Relaxed crystal structures

Mg2Ni4C (I41/amd), relaxed in PBEsol:
{"group": "I4_1/amd", "origin": 2, "cell": {"a": 3.789, "c": 22.416}, "sites": [["Mg", "8e", 0, 0.25, 0.2953], ["Ni", "8e", 0, 0.25, 0.123], ["Ni", "8e", 0, 0.25, 0.7918], ["C", "4a", 0, 0.75, 0.125]]}

Hf6C (P-31m), relaxed in r2SCAN:
{"group": "P-31m", "cell": {"a": 5.597, "c": 5.202}, "sites": [["Hf", "6k", 0.3264, 0, 0.2549], ["C", "1a", 0, 0, 0]]}

Dy6C3S2 (C2/m), relaxed in r2SCAN:
{"group": "C2/m", "cell": {"a": 6.361, "b": 11.012, "c": 6.689, "beta": 108.63}, "sites": [["Dy", "4i", 0.2583, 0, 0.7945], ["Dy", "8j", 0.234, 0.1696, 0.2104], ["C", "2a", 0, 0, 0], ["C", "4g", 0, 0.3311, 0], ["S", "4h", 0, 0.166, 0.5]]}

Zr3CBi (Cmcm), relaxed in r2SCAN:
{"group": "Cmcm", "cell": {"a": 3.588, "b": 12.021, "c": 9.047}, "sites": [["Zr", "4c", 0, 0.0451, 0.25], ["Zr", "8f", 0, 0.3803, 0.0463], ["C", "4a", 0, 0, 0], ["Bi", "4c", 0, 0.7464, 0.25]]}

Hf2CSb (P63/mmc), relaxed in r2SCAN:
{"group": "P6_3/mmc", "cell": {"a": 3.418, "c": 13.702}, "sites": [["Hf", "4f", "1/3", "2/3", 0.5871], ["C", "2a", 0, 0, 0], ["Sb", "2c", "1/3", "2/3", 0.25]]}
